Relaxed structures from a DFT study of O on N's site at the threading screw (c-type) dislocation in GaN (P63mc)

They can include metastable forms and reference structures, such as a clean host or a free molecule. Learned potentials proposed many of the starting structures, and made any amorphous part.

The defect in the dipole's cell (Ga336N335O, charge -1), relaxed in r2SCAN:
672
Lattice="17.5781 -19.2567 2.5678 20.6375 19.2567 -2.5087 0 0 10.3674" pbc="T T T"
N 15.383 13.28 -1.417
N 16.971 10.52 -1.35
N 23.317 10.561 -1.297
N 24.895 13.333 -1.288
N 20.147 10.54 -1.246
N 18.557 13.291 -1.205
N 21.724 13.32 -1.165
N 20.114 16.08 -0.962
N 23.287 16.096 -0.994
Ga 13.751 8.688 -0.926
Ga 26.526 8.731 -0.868
Ga 15.347 11.439 -0.817
Ga 15.347 5.942 -0.662
Ga 24.937 5.982 -0.655
Ga 16.945 8.692 -0.69
Ga 23.336 8.724 -0.657
Ga 24.925 11.48 -0.724
Ga 20.142 8.708 -0.597
Ga 18.542 11.444 -0.628
Ga 21.733 11.467 -0.598
Ga 16.941 14.184 -0.596
Ga 18.548 5.956 -0.508
Ga 21.744 5.972 -0.503
Ga 20.125 14.21 -0.472
Ga 23.318 14.225 -0.511
Ga 16.96 3.209 -0.325
Ga 20.156 3.221 -0.272
Ga 23.344 3.238 -0.332
Ga 18.505 16.957 -0.27
N 4.237 3.239 -0.249
Ga 21.694 16.967 -0.234
Ga 12.197 0.463 0.022
Ga 15.39 0.468 -0.005
Ga 18.578 0.47 0.008
Ga 21.756 0.482 0.017
Ga 24.91 0.511 -0.008
N 32.803 3.338 0.026
N 7.487 3.226 0.06
N 9.258 0.39 0.236
Ga 2.615 2.289 0.231
Ga 17.014 -2.28 0.328
Ga 23.393 -2.264 0.379
Ga 5.816 2.286 0.354
Ga 34.386 2.299 0.388
Ga 13.828 -2.278 0.488
N 9.047 5.942 0.5
N 31.218 6.018 0.519
Ga 26.575 -2.238 0.598
N 29.519 3.33 0.744
N 10.617 8.692 0.688
Ga 24.984 -5.02 0.773
N 8.945 -3.136 0.783
N 10.735 3.208 0.807
N 29.648 8.762 0.762
N 7.428 -5.915 0.929
Ga 12.244 -5.014 0.918
Ga 10.633 -2.238 0.944
Ga 9.044 2.383 0.872
Ga 31.239 2.404 0.882
Ga 7.387 5.028 0.872
Ga 32.876 5.085 0.885
N 12.22 5.935 0.967
N 28.03 6.024 0.961
N 13.792 8.683 1.029
Ga 26.565 -7.795 1.07
N 31.369 -3.189 1.093
Ga 8.982 7.772 1.145
N 26.47 8.76 1.085
N 15.393 11.423 1.136
Ga 10.65 -7.759 1.157
Ga 28.151 -5.016 1.166
N 24.892 11.509 1.23
N 5.809 -3.157 1.318
N 15.373 5.911 1.295
N 24.9 5.963 1.299
N 16.966 8.674 1.264
N 23.312 8.724 1.297
N 18.558 11.448 1.325
Ga 29.739 -7.804 1.428
Ga 9.061 -4.976 1.372
N 13.801 3.132 1.437
N 26.494 3.185 1.372
Ga 10.579 5.019 1.388
Ga 29.682 5.108 1.387
N 18.555 5.925 1.447
N 20.141 8.698 1.356
N 21.725 11.479 1.356
N 16.985 14.2 1.357
N 23.305 14.258 1.444
Ga 7.477 -7.762 1.512
N 34.534 -3.21 1.483
Ga 29.735 -2.213 1.508
N 21.733 5.944 1.451
Ga 12.162 7.778 1.529
N 20.139 14.232 1.481
Ga 31.326 -5.049 1.645
N 16.976 3.161 1.632
N 23.338 3.183 1.625
Ga 28.099 7.841 1.576
Ga 13.757 10.525 1.631
N 7.156 -0.366 1.666
N 28.236 0.375 1.71
N 20.16 3.175 1.683
Ga 26.516 10.585 1.731
N 18.553 16.989 1.684
N 21.712 17.004 1.72
Ga 5.873 -5.025 1.79
N 1.01 -0.406 1.845
N 4.154 -0.386 1.805
N 32.879 -0.45 1.791
Ga 26.533 5.067 1.846
Ga 15.348 7.774 1.832
Ga 15.372 13.242 1.814
Ga 7.391 -2.248 1.893
N 36.051 -0.408 1.892
Ga 28.155 2.332 1.885
Ga 13.752 5.022 1.865
Ga 24.931 7.817 1.865
Ga 16.953 10.516 1.88
Ga 23.333 10.562 1.932
Ga 24.924 13.327 1.941
N 12.251 0.289 1.978
N 15.418 0.394 1.951
N 18.595 0.417 1.964
N 21.783 0.424 1.975
N 24.983 0.417 1.955
Ga 18.548 7.783 1.995
Ga 21.742 7.801 2.007
Ga 20.144 10.538 1.984
Ga 18.548 13.273 2.025
Ga 32.908 -2.332 2.109
N 29.486 -0.315 2.051
Ga 12.229 2.218 2.054
Ga 16.954 5.037 2.096
Ga 23.344 5.059 2.097
Ga 21.732 13.301 2.064
Ga 4.24 -2.275 2.187
N 2.605 2.354 2.187
Ga 20.152 5.047 2.167
Ga 23.316 16.062 2.233
N 15.371 -16.027 2.317
N 18.594 -16.023 2.252
N 17.022 -2.333 2.283
N 20.215 -2.325 2.263
N 23.419 -2.323 2.338
Ga 8.8 0.345 2.311
Ga 15.384 2.287 2.318
Ga 24.955 2.319 2.295
N 5.795 2.381 2.304
Ga 20.125 16.04 2.264
N 13.84 -2.356 2.439
Ga 31.306 0.661 2.417
Ga 18.571 2.299 2.399
Ga 21.763 2.308 2.401
N 34.389 2.36 2.352
N 16.995 -13.284 2.511
N 20.205 -13.285 2.513
N 18.619 -5.065 2.488
N 21.816 -5.063 2.532
N 18.607 -10.545 2.611
N 17.016 -7.801 2.637
N 20.214 -7.805 2.618
N 15.423 -5.071 2.592
N 26.654 -2.34 2.578
Ga 34.439 0.442 2.639
Ga 2.585 0.463 2.585
Ga 5.707 0.475 2.585
N 23.418 -13.294 2.691
N 13.803 -13.241 2.672
N 15.411 -10.529 2.695
N 21.812 -10.548 2.684
N 25.013 -5.054 2.729
Ga 17.012 -0.45 2.703
Ga 20.193 -0.444 2.705
Ga 23.385 -0.431 2.73
Ga 26.59 -0.423 2.74
Ga 37.632 0.454 2.654
Ga 16.987 -16.971 2.8
N 13.816 -7.799 2.808
N 23.413 -7.804 2.751
Ga 13.848 -0.455 2.756
N 8.959 2.271 2.829
N 7.416 5.056 2.826
N 32.852 5.142 2.842
N 25.012 -10.559 2.913
N 12.201 -10.509 2.931
N 12.234 -5.079 2.87
N 10.68 -2.415 2.904
N 31.119 2.631 2.936
N 26.601 -7.81 3.026
Ga 18.623 -3.197 2.981
Ga 21.812 -3.189 3.012
Ga 4.188 3.211 2.976
Ga 15.401 -14.22 3.135
Ga 18.595 -14.222 3.063
Ga 21.783 -14.222 3.148
N 10.609 -7.752 3.114
N 28.204 -5.075 3.124
Ga 15.448 -3.203 3.073
Ga 10.715 -0.529 3.109
N 9.028 7.758 3.103
Ga 17.011 -11.468 3.245
Ga 20.197 -11.467 3.242
Ga 17.033 -5.952 3.21
Ga 20.213 -5.95 3.183
Ga 25.013 -3.167 3.176
Ga 18.614 -8.71 3.261
Ga 21.797 -8.708 3.322
Ga 23.395 -5.944 3.305
N 9.008 -4.979 3.333
Ga 7.368 3.176 3.272
Ga 32.844 3.265 3.301
N 29.586 5.142 3.341
Ga 23.379 -11.472 3.401
Ga 13.833 -11.439 3.406
Ga 15.435 -8.704 3.353
N 29.785 -7.815 3.385
Ga 13.856 -5.961 3.394
Ga 12.303 -3.231 3.372
N 10.624 4.966 3.35
Ga 24.973 -8.718 3.531
N 7.428 -7.736 3.469
N 29.942 -2.486 3.456
N 12.203 7.742 3.487
N 28.05 7.847 3.533
Ga 12.24 -8.684 3.587
Ga 26.56 -5.959 3.589
N 31.42 -5.108 3.596
N 13.792 10.512 3.587
Ga 10.647 -11.43 3.713
Ga 10.655 -5.919 3.739
N 5.841 -4.97 3.748
Ga 28.206 -3.235 3.677
Ga 8.975 5.918 3.724
Ga 31.278 5.98 3.74
N 26.481 10.589 3.686
N 27.966 2.285 3.836
N 13.797 4.98 3.822
N 26.459 5.06 3.804
N 15.379 7.753 3.788
N 24.894 7.812 3.82
N 16.971 10.52 3.833
N 15.386 13.277 3.766
Ga 9.06 -8.672 3.921
Ga 28.15 -8.723 3.857
N 7.426 -2.165 3.852
N 18.558 7.771 3.948
Ga 10.571 8.689 3.915
N 20.146 10.541 3.937
N 23.314 10.565 3.887
N 24.892 13.34 3.897
Ga 29.753 -5.979 4.007
Ga 9.077 -3.156 3.988
N 12.241 2.177 3.998
Ga 10.561 3.134 3.999
Ga 29.614 3.31 3.962
N 21.729 7.791 3.96
Ga 29.698 8.744 3.989
N 18.558 13.293 3.977
N 21.723 13.321 4.019
N 33.007 -2.304 4.05
N 4.25 -2.228 4.143
Ga 29.784 -0.664 4.066
N 16.97 5.007 4.051
N 20.144 5.023 4.12
N 23.308 5.039 4.05
Ga 7.474 -5.917 4.157
N 24.879 2.284 4.248
Ga 12.153 5.924 4.195
Ga 28.086 6.026 4.207
N 20.118 16.078 4.221
N 23.288 16.098 4.19
N 15.386 2.246 4.272
Ga 13.751 8.687 4.257
Ga 26.511 8.755 4.319
Ga 31.403 -3.318 4.353
N 18.564 2.264 4.354
N 21.734 2.274 4.355
Ga 15.349 11.437 4.367
Ga 5.89 -3.168 4.543
N 31.355 0.414 4.51
N 2.638 0.503 4.538
N 5.843 0.536 4.518
Ga 15.346 5.942 4.522
Ga 24.921 5.993 4.528
Ga 16.944 8.692 4.494
Ga 23.329 8.73 4.527
Ga 24.92 11.489 4.461
N 34.511 0.489 4.594
N 37.671 0.493 4.609
Ga 26.511 3.261 4.598
Ga 20.139 8.709 4.587
Ga 18.541 11.445 4.555
Ga 21.731 11.469 4.587
Ga 16.942 14.185 4.585
Ga 34.536 -3.25 4.711
N 13.779 -0.503 4.713
N 16.983 -0.487 4.658
N 20.166 -0.481 4.659
N 23.325 -0.479 4.683
N 26.416 -0.482 4.7
Ga 13.744 3.196 4.659
Ga 18.546 5.957 4.676
Ga 21.738 5.974 4.681
Ga 20.126 14.209 4.712
Ga 23.316 14.228 4.674
N 16.984 -16.913 4.757
N 18.605 -3.222 4.936
Ga 7.5 -0.4 4.905
Ga 28.038 0.513 4.903
N 4.242 3.239 4.934
Ga 16.958 3.21 4.858
Ga 20.151 3.222 4.912
Ga 23.333 3.242 4.853
Ga 18.512 16.951 4.919
N 18.596 -14.173 5.017
N 15.397 -3.224 5.029
N 21.81 -3.223 4.969
Ga 32.906 -0.52 4.973
Ga 4.248 -0.446 5.038
Ga 21.696 16.967 4.95
N 15.395 -14.173 5.091
N 21.793 -14.168 5.101
N 20.215 -5.962 5.138
N 25.018 -3.223 5.137
Ga 1.046 -0.459 5.074
Ga 36.077 -0.476 5.119
N 10.462 -0.4 5.091
N 17.004 -11.437 5.199
N 20.205 -11.438 5.196
N 18.61 -8.7 5.215
N 17.01 -5.957 5.164
Ga 12.197 0.463 5.206
Ga 15.389 0.468 5.179
Ga 18.576 0.47 5.192
Ga 21.75 0.482 5.201
Ga 24.898 0.514 5.176
N 7.489 3.226 5.243
N 15.409 -8.687 5.307
N 21.814 -8.707 5.276
N 23.419 -5.968 5.261
N 12.168 -3.194 5.335
N 32.859 3.249 5.254
N 23.405 -11.455 5.355
N 13.809 -11.409 5.361
N 13.799 -5.948 5.35
N 9.259 0.391 5.42
Ga 2.622 2.289 5.414
Ga 15.38 -16.061 5.529
Ga 18.581 -16.051 5.478
N 12.2 -8.677 5.544
N 25.011 -8.729 5.487
N 26.612 -5.978 5.547
Ga 17.013 -2.28 5.512
Ga 20.203 -2.277 5.49
Ga 5.819 2.286 5.538
N 28.233 -3.208 5.633
Ga 23.39 -2.264 5.561
Ga 34.47 2.257 5.572
Ga 17.001 -13.302 5.738
Ga 20.184 -13.298 5.742
N 10.605 -11.422 5.669
N 10.591 -5.917 5.698
Ga 18.616 -5.03 5.718
Ga 13.828 -2.277 5.672
N 9.048 5.94 5.683
N 31.234 5.981 5.698
Ga 18.604 -10.543 5.841
N 28.196 -8.741 5.814
Ga 20.205 -7.786 5.848
Ga 15.43 -5.029 5.822
Ga 21.802 -5.028 5.76
Ga 26.567 -2.24 5.778
Ga 31.278 2.254 5.771
Ga 13.836 -13.269 5.904
Ga 23.369 -13.307 5.917
Ga 15.428 -10.53 5.928
Ga 21.789 -10.545 5.913
N 9.018 -8.672 5.877
Ga 17.023 -7.782 5.869
N 29.593 3.219 5.912
N 10.617 8.687 5.871
N 29.657 8.745 5.946
Ga 13.836 -7.777 6.039
Ga 23.39 -7.79 5.98
N 29.793 -5.974 5.964
Ga 24.982 -5.022 5.956
N 8.945 -3.133 5.967
N 10.736 3.207 5.991
Ga 24.974 -10.563 6.14
N 7.427 -5.909 6.113
Ga 12.245 -5.012 6.102
Ga 10.633 -2.236 6.128
Ga 9.045 2.383 6.056
Ga 7.387 5.027 6.056
Ga 32.881 5.04 6.071
Ga 12.239 -10.522 6.16
N 12.22 5.933 6.151
N 28.069 5.977 6.161
N 13.793 8.68 6.213
Ga 10.65 -7.753 6.341
Ga 26.563 -7.799 6.252
Ga 28.144 -5.032 6.343
N 31.393 -3.198 6.283
Ga 8.981 7.769 6.329
N 26.485 8.742 6.274
N 15.394 11.416 6.32
N 16.968 8.671 6.448
N 24.898 11.503 6.416
N 5.809 -3.155 6.502
N 15.374 5.909 6.479
N 24.91 5.955 6.484
N 20.144 8.695 6.54
N 23.317 8.72 6.481
N 18.562 11.441 6.508
N 21.728 11.477 6.54
N 16.992 14.178 6.536
Ga 29.74 -7.805 6.612
Ga 9.061 -4.972 6.556
Ga 29.714 -2.278 6.643
N 13.801 3.131 6.621
N 26.516 3.168 6.558
Ga 10.58 5.017 6.572
Ga 29.722 5.028 6.557
N 18.557 5.924 6.631
N 21.737 5.942 6.635
N 23.307 14.257 6.628
Ga 7.474 -7.754 6.697
N 34.541 -3.205 6.663
Ga 12.162 7.776 6.713
N 20.14 14.232 6.666
Ga 31.332 -5.055 6.837
N 16.977 3.16 6.816
N 23.344 3.18 6.81
Ga 28.117 7.814 6.761
Ga 13.757 10.52 6.815
N 7.158 -0.364 6.851
N 32.919 -0.428 6.937
N 28.236 0.352 6.88
N 20.162 3.174 6.868
Ga 26.522 10.574 6.915
N 18.545 16.991 6.873
N 21.709 17.005 6.904
Ga 5.872 -5.021 6.974
N 1.015 -0.407 7.03
N 4.156 -0.386 6.989
Ga 13.752 5.021 7.049
Ga 26.541 5.052 7.03
Ga 15.349 7.772 7.016
Ga 24.936 7.81 7.049
Ga 15.373 13.235 6.998
Ga 7.392 -2.246 7.077
N 36.063 -0.418 7.081
N 15.417 0.393 7.135
N 18.595 0.417 7.148
N 24.984 0.412 7.141
Ga 28.173 2.301 7.064
Ga 16.955 10.512 7.064
Ga 23.336 10.559 7.117
Ga 24.926 13.324 7.125
N 29.507 -0.35 7.19
N 12.251 0.288 7.162
N 21.783 0.423 7.159
Ga 12.23 2.217 7.238
Ga 18.55 7.781 7.179
Ga 21.746 7.798 7.191
Ga 20.147 10.534 7.168
Ga 18.554 13.263 7.209
Ga 21.733 13.301 7.248
Ga 32.923 -2.326 7.279
Ga 16.955 5.036 7.28
Ga 23.349 5.056 7.282
N 18.605 -16.021 7.434
Ga 4.241 -2.274 7.371
N 20.213 -2.325 7.447
N 2.61 2.354 7.371
Ga 20.154 5.046 7.351
Ga 20.122 16.043 7.45
Ga 23.314 16.062 7.417
N 15.4 -16.022 7.488
N 17.021 -2.334 7.466
N 23.413 -2.325 7.521
Ga 8.801 0.346 7.496
Ga 15.385 2.286 7.502
Ga 24.962 2.314 7.479
N 34.445 2.336 7.534
N 5.797 2.382 7.488
N 13.84 -2.357 7.623
Ga 31.341 0.423 7.642
Ga 18.573 2.298 7.584
Ga 21.766 2.307 7.586
N 16.998 -13.284 7.694
N 20.206 -13.285 7.696
N 18.617 -5.067 7.672
N 21.812 -5.064 7.715
N 18.607 -10.545 7.795
N 17.014 -7.804 7.822
N 20.212 -7.806 7.802
N 15.422 -5.073 7.776
N 26.64 -2.353 7.759
Ga 34.461 0.434 7.831
Ga 2.588 0.464 7.77
Ga 5.708 0.476 7.77
Ga 37.639 0.454 7.837
N 13.799 -13.268 7.86
N 23.419 -13.296 7.875
N 15.407 -10.538 7.881
N 21.811 -10.549 7.868
N 23.41 -7.807 7.935
N 25.006 -5.061 7.912
Ga 13.848 -0.456 7.941
Ga 17.012 -0.451 7.887
Ga 20.193 -0.444 7.889
Ga 23.384 -0.433 7.914
Ga 26.586 -0.433 7.928
N 31.253 2.296 7.871
Ga 17.007 -16.973 7.98
N 13.815 -7.804 7.992
N 8.96 2.272 8.014
N 7.416 5.057 8.01
N 32.84 5.08 8.014
N 25.01 -10.565 8.095
N 12.202 -10.521 8.116
N 12.234 -5.081 8.054
N 10.679 -2.416 8.088
Ga 18.598 -14.221 8.247
N 26.592 -7.828 8.207
Ga 18.622 -3.198 8.165
Ga 21.808 -3.19 8.197
Ga 4.191 3.211 8.16
Ga 15.411 -14.226 8.321
Ga 21.784 -14.223 8.332
N 10.61 -7.758 8.299
N 28.18 -5.125 8.299
Ga 15.448 -3.204 8.257
Ga 10.715 -0.531 8.294
N 9.027 7.758 8.287
Ga 17.012 -11.469 8.429
Ga 20.196 -11.467 8.426
Ga 18.613 -8.711 8.445
Ga 17.031 -5.955 8.394
Ga 20.211 -5.951 8.367
Ga 25 -3.174 8.36
Ga 32.846 3.182 8.434
Ga 15.432 -8.71 8.537
Ga 21.794 -8.71 8.506
Ga 23.389 -5.947 8.489
N 9.009 -4.982 8.517
Ga 7.37 3.177 8.456
N 10.624 4.966 8.534
N 29.653 5.006 8.515
Ga 13.829 -11.457 8.591
Ga 23.377 -11.475 8.585
N 29.784 -7.825 8.568
Ga 13.855 -5.965 8.578
Ga 12.303 -3.233 8.556
N 29.876 -2.611 8.569
Ga 24.967 -8.727 8.716
N 7.432 -7.743 8.654
N 12.203 7.742 8.671
N 28.074 7.799 8.714
Ga 12.239 -8.694 8.771
Ga 26.541 -5.984 8.777
N 31.417 -5.126 8.784
N 13.791 10.513 8.771
Ga 10.652 -11.458 8.894
Ga 10.655 -5.924 8.922
N 5.842 -4.973 8.932
Ga 28.151 -3.304 8.86
Ga 8.975 5.919 8.908
Ga 31.291 5.95 8.929
N 26.489 10.571 8.869
Ga 28.147 -8.729 9.04
N 7.425 -2.166 9.036
N 28 2.237 9.023
N 13.797 4.98 9.006
N 26.477 5.035 8.983
N 15.38 7.753 8.972
N 24.903 7.801 9.003
Ga 9.063 -8.684 9.104
N 18.559 7.77 9.132
N 21.733 7.788 9.144
Ga 10.571 8.689 9.099
Ga 29.747 -5.992 9.191
Ga 9.076 -3.158 9.172
N 33.023 -2.356 9.224
Ga 29.633 -0.843 9.175
N 12.241 2.177 9.183
Ga 10.562 3.134 9.183
Ga 29.691 3.166 9.167
N 16.972 5.006 9.235
N 23.318 5.036 9.234
Ga 29.704 8.729 9.173
Ga 7.476 -5.921 9.34
N 4.249 -2.228 9.327
N 20.148 5.022 9.304
O 31.354 -0.159 9.41
N 24.896 2.28 9.43
Ga 12.153 5.924 9.378
Ga 28.124 5.964 9.379
Ga 31.385 -3.327 9.522
N 15.387 2.246 9.456
N 18.567 2.264 9.538
N 21.741 2.274 9.539
Ga 5.889 -3.17 9.727
N 2.63 0.503 9.723
N 5.839 0.536 9.702
N 16.984 -0.488 9.842
N 20.17 -0.481 9.843
N 34.446 0.491 9.788
N 37.651 0.495 9.792
Ga 13.745 3.196 9.843
Ga 26.538 3.244 9.783
N 16.997 -16.914 9.939
Ga 34.543 -3.281 9.894
N 13.779 -0.504 9.896
N 23.333 -0.479 9.867
N 26.438 -0.478 9.887
N 18.606 -3.223 10.12
Ga 7.497 -0.4 10.089
Ga 28.07 0.514 10.116
N 18.597 -14.173 10.201
N 15.397 -3.225 10.213
N 21.811 -3.222 10.153
Ga 32.929 -0.6 10.219
Ga 4.243 -0.445 10.222
N 15.398 -14.18 10.277
N 21.794 -14.167 10.286
N 17.009 -5.96 10.348
N 20.215 -5.962 10.321
N 25.022 -3.221 10.322
Ga 1.034 -0.457 10.257
Ga 36.052 -0.465 10.304
N 10.461 -0.401 10.274
N 17.003 -11.439 10.383
N 20.204 -11.438 10.38
N 18.61 -8.701 10.398
N 23.42 -5.967 10.446
N 23.406 -11.454 10.539
N 13.802 -11.433 10.543
N 15.406 -8.695 10.491
N 21.813 -8.706 10.46
N 13.798 -5.952 10.534
N 12.168 -3.196 10.519
Ga 15.399 -16.064 10.726
Ga 18.587 -16.051 10.663
N 12.199 -8.688 10.727
N 25.011 -8.728 10.673
N 26.614 -5.975 10.736
Ga 20.204 -2.277 10.675
N 28.24 -3.198 10.822
Ga 17.001 -13.302 10.923
Ga 20.185 -13.297 10.926
N 10.607 -11.452 10.851
N 10.591 -5.922 10.882
Ga 18.616 -5.031 10.902
Ga 21.803 -5.028 10.944
Ga 18.603 -10.543 11.025
N 28.195 -8.742 10.998
Ga 20.205 -7.786 11.032
Ga 15.43 -5.031 11.006
Ga 13.821 -13.299 11.085
Ga 23.369 -13.306 11.101
Ga 15.421 -10.54 11.11
Ga 21.789 -10.545 11.097
N 9.02 -8.686 11.06
Ga 17.02 -7.785 11.052
N 29.788 -5.976 11.148
Ga 13.834 -7.782 11.222
Ga 23.39 -7.789 11.164
Ga 24.974 -10.561 11.324
Ga 12.237 -10.535 11.342
